Relaxed point defects in Dy2Ti2O7 (Fd-3m)

Each is one defect in a periodic cell, named by the atoms that it adds and removes. Nearby atoms may have rearranged, and its site needn't be the most stable one. Unless it was free, the lattice is the bulk crystal's, which may come from another functional.

Dy in place of one O atom (Dy17O55Ti16, charge +1), loosely relaxed in r2SCAN:
88
Lattice="0 10.085 0 -10.085 0 0 0 0 10.085" pbc="T T T"
Ti -7.588 2.842 0.044
Ti -0.355 0.065 0.146
Dy -2.57 2.572 0.07
Ti -4.88 5.094 0.116
Dy -0.047 5.067 0.071
Ti -2.608 7.368 0.089
O -1.395 8.804 0.862
O -6.257 3.715 1.002
O -3.901 1.251 1.239
O -5.941 6.314 1.206
O -8.786 6.379 1.233
O -3.832 8.43 1.187
O -8.834 3.515 1.307
O -3.741 4.103 1.305
O -1.537 6.319 1.291
O -1.062 1.302 1.351
O -6.42 9.16 1.494
O -9.075 9.531 1.478
O -1.264 3.822 1.728
Ti -2.599 5.191 2.44
Ti -0.012 2.605 2.523
Ti -4.906 7.425 2.456
Dy -10.035 7.673 2.498
Dy -2.643 10.066 2.537
Dy -4.926 2.603 2.641
Dy -7.582 5.083 2.578
Ti -7.602 0 2.796
O -8.84 1.326 3.463
O -3.787 6.323 3.5
O -6.255 0.949 3.677
O -6.33 6.783 3.666
O -4.28 8.861 3.66
O -1.241 1.815 3.833
O -9.316 3.811 3.79
O -6.312 3.825 3.845
O -3.356 3.819 3.833
O -1.279 5.902 3.802
O -1.284 8.88 3.777
O -8.445 8.811 3.875
O -3.722 1.266 4.222
O -8.824 6.287 4.178
Ti -4.946 0.012 4.961
Dy -0.121 0.174 4.999
Ti -0.052 5.096 5.013
Ti -7.529 7.433 4.984
Dy -7.643 2.605 5.056
Ti -2.494 2.609 5.057
Dy -4.985 4.956 5.132
Dy -2.403 7.524 5.062
O -6.221 8.753 5.63
O -1.267 3.828 5.864
O -8.806 4.259 6.243
O -3.738 9.233 6.22
O -5.83 1.187 6.273
O -1.713 1.276 6.312
O -6.659 6.245 6.259
O -3.69 6.266 6.284
O -0.771 6.343 6.327
O -8.814 1.227 6.36
O -3.798 3.31 6.37
O -8.699 8.218 6.366
O -1.162 8.859 6.745
O -6.333 3.678 6.785
Dy -7.372 9.865 7.066
Ti -7.559 4.992 7.467
Dy -2.343 5.093 7.523
Dy -4.936 7.47 7.511
Ti -2.494 10.028 7.472
Ti -5.021 2.511 7.637
Dy -10.07 2.421 7.722
Ti -10.025 7.627 7.666
O -3.825 1.165 8.274
O -8.773 6.286 8.341
O -3.267 8.705 8.727
O -6.287 8.776 8.712
O -1.384 0.817 8.84
O -8.427 3.81 8.76
O -6.231 5.707 8.778
O -4.314 3.655 8.935
O -1.27 3.769 8.866
O -1.207 6.728 8.858
O -9.24 8.909 8.926
O -6.381 1.584 9.054
O -3.744 6.209 9.103
O -9.111 1.506 9.556
Dy -7.411 7.159 9.861
Dy -4.705 9.943 9.879
Dy -7.651 0.015 10.021

Dy in place of one O atom (Dy17O55Ti16, charge +3), relaxed in r2SCAN:
88
Lattice="0 10.085 0 -10.085 0 0 0 0 10.085" pbc="T T T"
Ti -7.638 2.825 0.032
Ti -4.967 4.97 0.038
Ti -0.321 0.112 0.108
Dy -2.559 2.611 0.097
Dy -0.086 5.058 0.106
O -1.377 8.827 0.828
O -6.252 3.68 0.951
O -3.838 8.271 1.142
O -3.882 1.253 1.247
O -5.844 6.276 1.197
O -8.802 6.375 1.232
O -1.029 1.325 1.329
O -8.845 3.497 1.319
O -3.74 4.246 1.297
O -1.694 6.305 1.278
O -9.063 9.543 1.475
O -6.385 9.032 1.559
O -1.267 3.822 1.766
Ti -5.066 7.623 2.458
Dy -10.057 7.707 2.451
Dy -2.575 0.077 2.6
Dy -4.937 2.622 2.621
Ti -0.012 2.588 2.586
Dy -7.616 5.074 2.593
Ti -2.513 5.12 2.599
Ti -7.638 0.031 2.826
O -3.799 6.375 3.289
O -8.847 1.316 3.497
O -4.31 8.917 3.63
O -6.252 0.958 3.671
O -6.333 6.785 3.684
O -1.267 1.769 3.821
O -9.32 3.802 3.803
O -6.321 3.826 3.825
O -3.343 3.841 3.841
O -1.275 5.875 3.825
O -8.453 8.776 3.837
O -1.281 8.869 3.776
O -3.742 1.296 4.244
O -8.821 6.263 4.223
Ti -4.969 0.035 4.976
Ti -7.55 7.459 4.99
Dy -2.397 7.52 5.049
Dy -0.09 0.108 5.051
Dy -7.611 2.584 5.074
Ti -2.512 2.593 5.11
Dy -5.02 5.032 5.055
Ti -0.009 5.087 5.098
O -6.234 8.769 5.656
O -1.277 3.819 5.881
O -3.74 9.234 6.2
O -5.857 1.202 6.27
O -1.694 1.276 6.303
O -8.824 4.208 6.271
O -6.68 6.261 6.26
O -3.701 6.265 6.265
O -0.773 6.331 6.338
O -8.738 8.293 6.323
O -8.808 1.23 6.371
O -3.802 3.296 6.371
O -1.175 8.848 6.739
O -6.329 3.69 6.775
Dy -7.386 9.881 7.114
Ti -2.484 10.052 7.444
Ti -7.548 4.993 7.461
Dy -2.408 5.041 7.527
Dy -4.925 7.498 7.495
Ti -5.062 2.462 7.621
Ti -9.978 7.646 7.647
Dy -10.055 2.459 7.697
O -3.851 1.132 8.245
O -8.736 6.324 8.294
O -3.23 8.698 8.697
O -1.39 0.835 8.831
O -8.448 3.841 8.78
O -6.232 5.654 8.766
O -6.257 8.755 8.751
O -4.296 3.63 8.915
O -1.274 3.78 8.871
O -1.172 6.747 8.854
O -9.198 8.917 8.913
O -6.382 1.565 9.036
O -3.74 6.202 9.234
O -9.065 1.477 9.536
Dy -7.378 7.114 9.881
Dy -4.64 9.907 9.897
Ti -2.49 7.445 10.053
Dy -7.607 10.063 10.063

Dy in place of one O atom (Dy17O55Ti16, charge +5), loosely relaxed in r2SCAN:
88
Lattice="0 10.085 0 -10.085 0 0 0 0 10.085" pbc="T T T"
Dy -2.615 2.581 0.032
Ti -4.983 4.94 0.046
Ti -0.397 0.142 0.146
Dy -0.105 5.07 0.097
O -6.281 3.682 0.913
O -1.368 8.83 0.851
O -5.832 6.295 1.208
O -8.809 6.363 1.24
O -3.842 8.299 1.172
O -3.909 1.258 1.256
O -1.07 1.34 1.342
O -8.801 3.408 1.308
O -3.743 4.236 1.296
O -1.709 6.315 1.279
O -6.44 9.201 1.534
O -9.057 9.597 1.504
O -1.23 3.84 1.762
Ti -4.971 7.514 2.517
Dy -0.029 7.658 2.453
Dy -2.621 0.025 2.576
Ti -10.047 2.589 2.585
Dy -4.898 2.642 2.642
Dy -7.6 5.066 2.583
Ti -2.44 5.061 2.57
Ti -7.659 9.973 2.864
O -3.787 6.342 3.316
O -8.799 1.313 3.4
O -6.28 0.916 3.678
O -6.333 6.79 3.69
O -4.291 8.889 3.662
O -1.226 1.767 3.841
O -9.32 3.795 3.792
O -6.305 3.827 3.826
O -3.305 3.834 3.832
O -1.256 5.892 3.807
O -1.282 8.872 3.775
O -8.473 8.779 3.895
O -3.739 1.297 4.235
O -8.801 6.262 4.235
Ti -4.98 0.043 4.943
Dy -4.985 5.042 5.041
Ti -7.534 7.42 5.03
Dy -0.111 0.105 5.062
Dy -7.596 2.585 5.067
Ti -2.441 2.571 5.056
Ti -0.01 5.102 5.101
Dy -2.392 7.539 5.073
O -6.254 8.79 5.605
O -1.254 3.808 5.888
O -3.759 9.244 6.229
O -5.83 1.21 6.293
O -1.711 1.281 6.314
O -3.785 3.323 6.341
O -8.799 4.236 6.259
O -6.626 6.282 6.279
O -3.697 6.275 6.275
O -0.774 6.33 6.33
O -8.727 8.267 6.341
O -8.808 1.236 6.36
O -1.183 8.857 6.743
O -6.333 3.691 6.792
Dy -7.371 9.879 7.075
Ti -7.537 5.038 7.417
Ti -2.529 10.05 7.446
Ti -4.968 2.523 7.511
Dy -2.387 5.069 7.532
Dy -4.894 7.504 7.532
Ti -9.99 7.648 7.645
Dy -0.028 2.447 7.661
O -3.843 1.172 8.298
O -8.737 6.327 8.284
O -6.302 8.744 8.745
O -3.232 8.722 8.724
O -1.365 0.849 8.831
O -8.466 3.885 8.771
O -6.248 5.622 8.782
O -4.292 3.663 8.89
O -1.278 3.775 8.87
O -1.187 6.745 8.857
O -9.238 8.908 8.913
O -6.437 1.531 9.207
O -3.757 6.228 9.243
O -9.056 1.502 9.597
Dy -7.377 7.076 9.881
Dy -4.672 9.93 9.925
Ti -7.661 2.861 9.972
Ti -2.527 7.446 10.047
Dy -7.685 9.993 9.996

Dy in place of one O atom (Dy17O55Ti16, charge +2, atomic moments summing to 0.8 μB), loosely relaxed in r2SCAN:
88
Lattice="0 10.085 0 -10.085 0 0 0 0 10.085" pbc="T T T"
Dy -2.587 2.578 0.056
Ti -4.89 5.086 0.111
Dy -0.051 5.058 0.068
Ti -2.61 7.367 0.085
Ti -0.378 0.079 0.16
O -1.386 8.811 0.862
O -6.266 3.719 0.993
O -3.908 1.25 1.24
O -5.932 6.327 1.201
O -8.791 6.374 1.233
O -3.836 8.426 1.189
O -8.828 3.476 1.312
O -3.749 4.104 1.309
O -1.54 6.323 1.291
O -1.059 1.306 1.352
O -6.431 9.236 1.491
O -9.063 9.543 1.476
O -1.262 3.833 1.722
Ti -2.605 5.194 2.442
Ti -0.038 2.646 2.542
Ti -4.895 7.415 2.473
Dy -10.051 7.653 2.499
Dy -2.657 10.053 2.542
Dy -7.576 5.078 2.566
Dy -4.918 2.605 2.65
Ti -7.63 10.053 2.821
O -8.83 1.338 3.406
O -3.788 6.315 3.514
O -6.272 0.932 3.695
O -6.336 6.794 3.658
O -4.274 8.856 3.668
O -1.234 1.825 3.844
O -9.315 3.817 3.79
O -6.311 3.826 3.845
O -3.349 3.813 3.837
O -1.272 5.906 3.8
O -1.28 8.881 3.772
O -8.442 8.83 3.903
O -3.724 1.262 4.225
O -8.819 6.297 4.184
Ti -4.949 0.012 4.963
Dy -0.132 0.181 4.994
Ti -0.056 5.109 5.019
Ti -7.514 7.416 4.998
Dy -7.638 2.601 5.056
Ti -2.49 2.61 5.062
Dy -4.97 4.946 5.136
Dy -2.4 7.532 5.062
O -6.224 8.752 5.623
O -1.26 3.826 5.864
O -8.795 4.273 6.24
O -3.737 9.228 6.225
O -8.818 1.229 6.348
O -5.821 1.179 6.285
O -1.717 1.278 6.317
O -6.64 6.241 6.258
O -3.687 6.271 6.292
O -0.772 6.343 6.322
O -3.792 3.314 6.374
O -8.69 8.195 6.371
O -1.156 8.864 6.744
O -6.336 3.672 6.792
Dy -7.381 9.861 7.047
Ti -7.553 5.002 7.448
Dy -2.33 5.1 7.53
Dy -4.926 7.477 7.526
Ti -2.502 10.02 7.468
Ti -5.003 2.513 7.622
Dy -0.002 2.408 7.714
Ti -10.02 7.622 7.659
O -3.819 1.169 8.284
O -8.773 6.284 8.328
O -3.26 8.704 8.727
O -6.307 8.779 8.717
O -1.373 0.811 8.844
O -8.436 3.826 8.765
O -6.234 5.699 8.777
O -4.322 3.649 8.933
O -1.271 3.761 8.863
O -1.199 6.727 8.856
O -9.233 8.9 8.918
O -6.39 1.576 9.082
O -3.741 6.206 9.109
O -9.096 1.502 9.558
Dy -7.419 7.139 9.852
Dy -4.688 9.94 9.881
Dy -7.67 10.077 9.991
Ti -7.586 2.855 10.081

Dy in place of one O atom (Dy17O55Ti16, charge +4, atomic moments summing to 0.8 μB), loosely relaxed in r2SCAN:
88
Lattice="0 10.085 0 -10.085 0 0 0 0 10.085" pbc="T T T"
Ti -4.967 4.937 0.036
Ti -0.38 0.133 0.125
Dy -2.564 2.613 0.1
Dy -0.071 5.066 0.092
O -1.385 8.83 0.833
O -6.261 3.657 0.943
O -3.898 1.259 1.246
O -5.824 6.271 1.219
O -8.788 6.375 1.235
O -3.837 8.299 1.16
O -8.819 3.455 1.318
O -3.738 4.236 1.316
O -1.695 6.313 1.278
O -1.046 1.332 1.356
O -6.425 9.121 1.524
O -9.078 9.563 1.485
O -1.245 3.827 1.757
Dy -0.004 7.696 2.43
Ti -4.981 7.516 2.513
Dy -2.622 0.02 2.571
Ti -10.032 2.578 2.575
Dy -4.917 2.642 2.633
Dy -7.593 5.079 2.595
Ti -2.449 5.071 2.578
Ti -7.625 10.014 2.818
O -3.774 6.36 3.311
O -8.82 1.312 3.424
O -4.327 8.912 3.638
O -6.271 0.93 3.662
O -6.349 6.826 3.679
O -1.237 1.783 3.838
O -9.322 3.8 3.807
O -6.306 3.831 3.833
O -3.318 3.836 3.848
O -1.251 5.877 3.816
O -1.287 8.869 3.767
O -8.46 8.792 3.874
O -3.737 1.298 4.236
O -8.8 6.259 4.247
Ti -4.974 0.054 4.942
Dy -0.101 0.105 5.04
Ti -7.543 7.433 5.022
Dy -7.621 2.588 5.055
Ti -2.446 2.576 5.068
Dy -5.002 4.949 5.147
Ti -0.009 5.088 5.111
Dy -2.37 7.504 5.056
O -6.219 8.77 5.675
O -1.271 3.821 5.9
O -3.737 9.241 6.19
O -8.822 1.242 6.349
O -5.859 1.221 6.258
O -1.699 1.275 6.313
O -8.815 4.213 6.276
O -6.653 6.272 6.286
O -3.699 6.273 6.273
O -0.767 6.337 6.34
O -8.728 8.294 6.336
O -3.8 3.305 6.363
O -1.177 8.851 6.739
O -6.33 3.7 6.772
Dy -7.385 9.91 7.097
Dy -4.921 7.603 7.397
Ti -2.505 10.051 7.443
Ti -7.559 5.02 7.455
Ti -5.007 2.489 7.553
Dy -2.392 5.085 7.559
Dy -0.013 2.459 7.683
Ti -9.984 7.667 7.654
O -3.882 1.116 8.233
O -8.726 6.343 8.3
O -3.243 8.704 8.698
O -6.291 8.754 8.737
O -1.418 0.855 8.845
O -8.482 3.862 8.785
O -6.268 5.57 8.811
O -4.286 3.623 8.918
O -1.278 3.787 8.881
O -1.181 6.75 8.853
O -9.24 8.94 8.91
O -6.426 1.557 9.079
O -3.754 6.202 9.253
O -9.093 1.497 9.555
Dy -7.334 7.1 9.894
Dy -4.674 9.917 9.91
Ti -7.63 2.833 10.032
Ti -2.528 7.436 10.046
Dy -7.66 10.047 10.026

Dy in place of one Ti atom (Dy17O56Ti15, charge -1), relaxed in r2SCAN:
88
Lattice="0 10.085 0 -10.085 0 0 0 0 10.085" pbc="T T T"
Dy -10.081 0.004 0.003
Dy -5.049 0 0.001
Dy -0.01 5.041 0.005
Ti -2.517 7.562 0.033
O -6.309 3.781 0.815
O -1.35 8.725 1.03
O -6.833 1.228 1.227
O -8.859 3.259 1.228
O -1.745 6.244 1.238
O -3.831 8.351 1.244
O -3.824 1.261 1.262
O -3.794 4.231 1.265
O -8.824 6.261 1.263
O -5.851 6.295 1.262
O -1.04 1.354 1.359
O -8.723 9.046 1.352
O -1.242 3.838 1.736
O -6.24 8.851 1.744
Dy -5.048 2.522 2.526
Ti -0.037 2.525 2.511
Dy -7.562 5.025 2.514
Ti -2.528 5.046 2.524
Ti -5.045 7.564 2.519
Ti -7.563 10.053 2.514
Dy -2.552 10.071 2.534
Dy -10.068 7.547 2.551
O -8.858 1.228 3.263
O -3.775 6.309 3.356
O -6.306 0.815 3.78
O -1.24 1.74 3.841
O -9.27 3.78 3.779
O -6.303 3.783 3.781
O -3.356 3.772 3.774
O -1.265 5.851 3.79
O -6.312 6.732 3.773
O -8.357 8.84 3.834
O -4.232 8.817 3.793
O -1.265 8.821 3.817
O -3.792 1.263 4.232
O -8.82 6.292 4.235
Ti -5.042 -0.001 5.042
Dy -0.008 0.011 5.032
Dy -7.562 2.519 5.029
Ti -2.519 2.522 5.034
Dy -5.048 5.043 5.045
Ti -0.001 5.04 5.038
Ti -7.561 7.564 5.035
Dy -2.525 7.562 5.045
O -1.267 3.792 5.85
O -6.294 8.818 5.846
O -1.741 1.239 6.247
O -8.845 8.35 6.249
O -8.824 1.263 6.263
O -5.852 1.264 6.294
O -3.777 3.352 6.311
O -8.821 4.234 6.293
O -6.736 6.31 6.311
O -3.783 6.302 6.301
O -0.812 6.305 6.303
O -3.782 9.27 6.305
O -6.313 3.773 6.732
O -1.233 8.854 6.828
Dy -10.083 2.548 7.544
Dy -7.547 10.073 7.533
Ti -2.522 0.043 7.566
Ti -5.038 2.527 7.552
Ti -7.563 5.049 7.555
Dy -2.519 5.054 7.565
Ti -10.05 7.568 7.557
Dy -5.019 7.571 7.569
O -3.839 1.241 8.351
O -8.841 6.251 8.356
O -1.355 1.034 8.73
O -9.054 8.731 8.728
O -6.247 1.738 8.846
O -8.355 3.835 8.842
O -4.234 3.792 8.819
O -1.266 3.818 8.823
O -6.293 5.847 8.818
O -6.269 8.82 8.821
O -1.233 6.817 8.852
O -3.27 8.853 8.854
O -8.729 1.353 9.042
O -3.782 6.306 9.27
Ti -7.56 2.523 10.026
Dy -2.55 2.54 10.081
Ti -5.044 5.041 10.084
Dy -7.553 7.528 10.064

Ti in place of one O atom (Dy16O55Ti17, charge +2), loosely relaxed in r2SCAN:
88
Lattice="0 10.085 0 -10.085 0 0 0 0 10.085" pbc="T T T"
Ti -7.603 2.643 0.016
Ti -7.635 0.01 0.135
Ti -0.315 0.073 0.066
Dy -2.572 2.619 0.097
Ti -5.029 4.929 0.068
Dy -0.05 5.039 0.06
O -1.389 8.825 0.827
O -6.265 3.609 0.965
O -3.849 8.276 1.12
O -5.916 6.22 1.235
O -3.875 1.263 1.262
O -0.977 1.314 1.299
O -8.84 3.414 1.291
O -3.749 4.267 1.307
O -8.841 6.332 1.279
O -1.685 6.307 1.25
O -6.422 8.973 1.425
O -9.032 9.495 1.403
O -1.268 3.821 1.751
Ti -5.157 7.695 2.374
Ti -10.078 2.606 2.528
Dy -0.005 7.671 2.467
Dy -2.586 0.054 2.587
Dy -7.621 5.031 2.583
Ti -2.509 5.179 2.586
Ti -7.654 0.077 2.72
Dy -4.903 2.642 2.663
O -3.792 6.418 3.266
O -8.851 1.334 3.486
O -6.259 0.982 3.636
O -4.397 8.986 3.57
O -6.32 6.823 3.698
O -1.274 1.749 3.789
O -9.32 3.827 3.776
O -3.313 3.879 3.837
O -1.249 5.923 3.81
O -8.427 8.795 3.805
O -1.273 8.883 3.788
O -6.288 3.859 3.862
O -8.792 6.285 4.249
O -3.746 1.329 4.258
Dy -4.993 5.277 4.857
Ti -4.997 0.033 4.955
Dy -0.035 0.115 5.034
Ti -2.432 2.58 5.041
Ti -7.547 7.531 5.016
Dy -7.549 2.578 5.105
Ti -10.053 5.101 5.075
Dy -2.326 7.564 5.151
O -6.212 8.786 5.761
O -1.25 3.826 5.864
O -3.659 9.309 6.106
O -5.872 1.231 6.282
O -1.669 1.285 6.294
O -8.8 4.231 6.261
O -6.688 6.237 6.255
O -3.712 6.313 6.281
O -0.755 6.34 6.343
O -8.796 1.249 6.365
O -3.751 3.348 6.358
O -8.717 8.326 6.362
O -1.146 8.855 6.78
O -6.374 3.635 6.915
Dy -7.391 9.948 7.287
Ti -2.521 10.054 7.426
Ti -4.934 2.533 7.48
Ti -7.567 4.976 7.504
Dy -2.373 5.077 7.489
Dy -5.054 7.379 7.591
Dy -10.077 2.43 7.688
Ti -9.947 7.664 7.694
O -3.841 1.138 8.248
O -8.771 6.273 8.366
O -3.268 8.682 8.661
O -1.383 0.84 8.826
O -8.445 3.752 8.795
O -6.242 5.739 8.78
O -1.191 6.753 8.836
O -6.301 8.761 8.822
O -4.364 3.589 8.95
O -1.29 3.776 8.855
O -9.142 8.86 8.98
O -6.418 1.307 9.25
O -3.75 6.163 9.253
O -8.993 1.299 9.432
Dy -4.689 9.928 9.877
Dy -7.44 7.215 9.962
Ti -2.529 7.434 10.021

Ti in place of one O atom (Dy16O55Ti17, charge +4), relaxed in r2SCAN:
88
Lattice="0 10.085 0 -10.085 0 0 0 0 10.085" pbc="T T T"
Dy -2.605 2.558 0.018
Ti -7.626 2.717 0.026
Ti -4.987 4.957 0.04
Ti -0.324 0.082 0.081
Dy -0.073 5.066 0.085
O -1.385 8.825 0.848
O -6.269 3.648 0.944
O -5.862 6.29 1.236
O -3.867 8.286 1.174
O -3.885 1.263 1.26
O -1.005 1.317 1.315
O -8.84 3.44 1.308
O -3.737 4.264 1.296
O -1.702 6.303 1.271
O -8.818 6.355 1.257
O -6.532 9.269 1.304
O -9.028 9.544 1.395
O -1.239 3.81 1.759
Ti -10.025 2.527 2.528
Ti -4.925 7.447 2.545
Dy -10.084 7.664 2.474
Dy -2.608 0.018 2.557
Dy -4.892 2.644 2.644
Ti -2.403 5.036 2.558
Dy -7.599 5.069 2.587
Ti -7.624 0.026 2.721
O -8.841 1.308 3.444
O -3.747 6.346 3.368
O -6.271 0.956 3.643
O -4.387 8.925 3.612
O -6.301 6.777 3.724
O -1.24 1.757 3.808
O -9.313 3.795 3.794
O -6.297 3.838 3.836
O -3.302 3.833 3.83
O -1.239 5.895 3.814
O -8.402 8.792 3.781
O -1.285 8.871 3.789
O -8.796 6.279 4.232
O -3.738 1.298 4.257
Ti -4.986 0.036 4.96
Ti -2.411 2.558 5.03
Ti -7.544 7.489 5.004
Dy -0.075 0.091 5.061
Dy -7.593 2.584 5.07
Ti -10.056 5.061 5.062
Dy -5.018 5.078 5.066
Dy -2.352 7.531 5.121
O -6.235 8.786 5.709
O -1.24 3.815 5.885
O -3.731 9.274 6.182
O -5.861 1.237 6.286
O -1.702 1.273 6.302
O -3.747 3.369 6.342
O -8.798 4.23 6.281
O -6.699 6.28 6.281
O -3.711 6.305 6.304
O -0.738 6.349 6.35
O -8.757 8.33 6.312
O -8.815 1.253 6.355
O -6.304 3.722 6.783
O -1.185 8.856 6.791
Dy -7.401 9.918 7.173
Ti -4.922 2.548 7.446
Ti -7.544 5.005 7.488
Dy -2.354 5.113 7.527
Dy -4.985 7.5 7.533
Ti -2.534 10.06 7.465
Ti -9.981 7.637 7.639
Dy -10.079 2.471 7.666
O -3.869 1.175 8.288
O -8.764 6.303 8.342
O -3.294 8.717 8.715
O -1.387 0.853 8.825
O -8.398 3.779 8.792
O -6.235 5.722 8.783
O -6.354 8.783 8.786
O -4.377 3.62 8.918
O -1.281 3.788 8.868
O -1.187 6.786 8.856
O -9.108 8.948 8.954
O -6.53 1.301 9.27
O -3.738 6.189 9.263
O -9.026 1.391 9.533
Dy -7.409 7.175 9.921
Dy -4.772 9.942 9.939
Ti -2.536 7.467 10.054
Ti -7.739 10.069 10.071

Ti in place of one O atom (Dy16O55Ti17, charge +6), loosely relaxed in r2SCAN:
88
Lattice="0 10.085 0 -10.085 0 0 0 0 10.085" pbc="T T T"
Ti -4.983 4.972 0.026
Ti -0.369 0.118 0.107
Dy -0.088 5.098 0.053
O -6.264 3.673 0.882
O -1.307 8.81 0.865
O -5.836 6.308 1.229
O -3.837 8.322 1.215
O -3.876 1.267 1.269
O -1.039 1.329 1.319
O -8.793 3.382 1.319
O -3.737 4.251 1.278
O -1.716 6.303 1.271
O -8.816 6.361 1.258
O -6.566 9.352 1.298
O -8.968 9.739 1.39
O -1.206 3.826 1.755
Ti -10.063 2.528 2.543
Ti -2.418 5.014 2.537
Dy -0.058 7.545 2.542
Dy -4.879 2.641 2.64
Dy -7.572 5.07 2.57
Ti -4.906 7.435 2.56
Dy -2.61 10.079 2.564
Ti -7.655 10.034 2.809
O -8.799 1.312 3.421
O -3.758 6.303 3.374
O -6.258 0.888 3.652
O -6.311 6.792 3.709
O -4.296 8.855 3.693
O -1.215 1.746 3.824
O -9.327 3.785 3.786
O -6.298 3.821 3.824
O -3.281 3.807 3.807
O -1.24 5.894 3.8
O -8.428 8.767 3.799
O -1.278 8.858 3.796
O -3.737 1.279 4.248
O -8.797 6.264 4.236
Ti -4.984 0.027 4.969
Ti -2.423 2.537 5.019
Ti -10.069 5.02 5.024
Dy -5.004 5.061 5.043
Ti -7.534 7.451 5.028
Dy -0.092 0.061 5.092
Dy -7.572 2.575 5.078
Dy -2.455 7.565 5.079
O -6.252 8.782 5.675
O -1.239 3.796 5.889
O -3.756 9.269 6.242
O -5.841 1.23 6.303
O -1.717 1.27 6.304
O -3.762 3.373 6.299
O -8.795 4.241 6.27
O -6.677 6.276 6.272
O -3.739 6.306 6.309
O -0.781 6.329 6.328
O -8.771 8.314 6.309
O -8.816 1.254 6.364
O -6.32 3.706 6.819
O -1.195 8.858 6.799
Dy -7.405 9.896 7.14
Ti -4.908 2.561 7.434
Ti -7.534 5.041 7.45
Ti -10.064 7.516 7.514
Ti -2.544 10.065 7.481
Dy -0.047 2.522 7.579
Dy -2.447 5.068 7.556
Dy -4.954 7.528 7.565
O -3.853 1.21 8.326
O -8.767 6.321 8.32
O -1.328 0.87 8.812
O -8.43 3.831 8.783
O -6.239 5.708 8.776
O -3.265 8.749 8.753
O -6.36 8.807 8.799
O -4.294 3.698 8.852
O -1.278 3.795 8.862
O -1.193 6.788 8.857
O -8.991 8.992 9.004
O -3.75 6.245 9.267
O -6.548 1.308 9.4
O -8.975 1.4 9.629
Dy -7.406 7.15 9.909
Ti -7.661 2.816 10.03
Ti -7.772 10.012 9.999
Dy -4.757 9.955 9.963
Dy -2.615 2.566 10.078
Ti -2.531 7.484 10.063

Ti in place of one O atom (Dy16O55Ti17, charge -2), loosely relaxed in r2SCAN:
88
Lattice="0 10.085 0 -10.085 0 0 0 0 10.085" pbc="T T T"
Ti -7.632 0.084 0.06
Ti -0.16 0.054 0.069
Ti -7.603 2.674 0.069
Ti -4.997 4.995 0.05
Dy -0.089 4.946 0.19
O -1.421 8.859 0.837
O -6.247 3.648 0.992
O -3.918 8.17 1.074
O -3.839 1.254 1.241
O -5.969 6.273 1.246
O -1.688 6.281 1.25
O -0.855 1.307 1.324
O -8.837 3.431 1.324
O -3.717 4.258 1.272
O -8.866 6.276 1.291
O -8.932 9.227 1.337
O -6.363 9.06 1.402
O -1.238 3.815 1.846
Dy -0.019 7.632 2.488
Ti -5.239 7.738 2.476
Dy -2.447 0.235 2.634
Ti -10.069 2.535 2.6
Dy -4.876 2.667 2.626
Dy -7.548 5.062 2.586
Ti -2.544 5.141 2.607
Ti -7.551 10.008 2.731
O -3.785 6.421 3.228
O -8.828 1.245 3.501
O -6.226 1.053 3.55
O -4.124 8.924 3.582
O -1.25 1.76 3.843
O -9.251 3.796 3.821
O -1.273 5.942 3.814
O -6.253 6.648 3.758
O -8.597 8.761 3.819
O -1.284 8.89 3.788
O -6.291 3.809 3.864
O -3.352 3.884 3.872
O -3.758 1.336 4.213
O -8.759 6.288 4.209
Dy -2.697 7.624 4.825
Ti -5.156 10.049 4.805
Ti -7.404 7.667 4.878
Dy -7.641 2.547 5.024
Ti -10.023 5.155 5.042
Dy -0.007 10.084 5.102
Ti -2.556 2.589 5.173
Dy -5.074 4.911 5.251
O -1.301 3.901 5.836
O -6.103 8.7 5.923
O -3.659 9.369 6.089
O -5.928 1.206 6.184
O -1.66 1.317 6.328
O -8.843 4.221 6.294
O -6.697 6.238 6.29
O -3.71 6.31 6.27
O -0.633 6.383 6.33
O -8.699 8.411 6.296
O -8.822 1.267 6.379
O -3.832 3.257 6.408
O -6.363 3.687 6.808
O -1.131 8.893 6.819
Dy -7.393 9.959 7.284
Ti -2.528 10.029 7.414
Ti -7.596 5.029 7.513
Dy -2.21 5.271 7.477
Dy -5.064 7.384 7.615
Ti -9.916 7.706 7.624
Ti -5.194 2.369 7.651
Dy -10.073 2.465 7.687
O -3.813 1.161 8.329
O -8.743 6.343 8.35
O -3.31 8.674 8.649
O -1.364 0.835 8.841
O -8.447 3.824 8.815
O -1.32 3.813 8.842
O -6.251 5.783 8.811
O -1.153 6.819 8.833
O -6.303 8.769 8.832
O -9.062 8.943 8.876
O -6.395 1.407 8.972
O -4.497 3.573 8.979
O -3.703 6.138 9.217
O -8.991 1.408 9.409
Dy -2.682 2.508 9.931
Dy -4.713 9.861 9.943
Dy -7.524 7.292 10.002
Ti -2.503 7.493 10.081
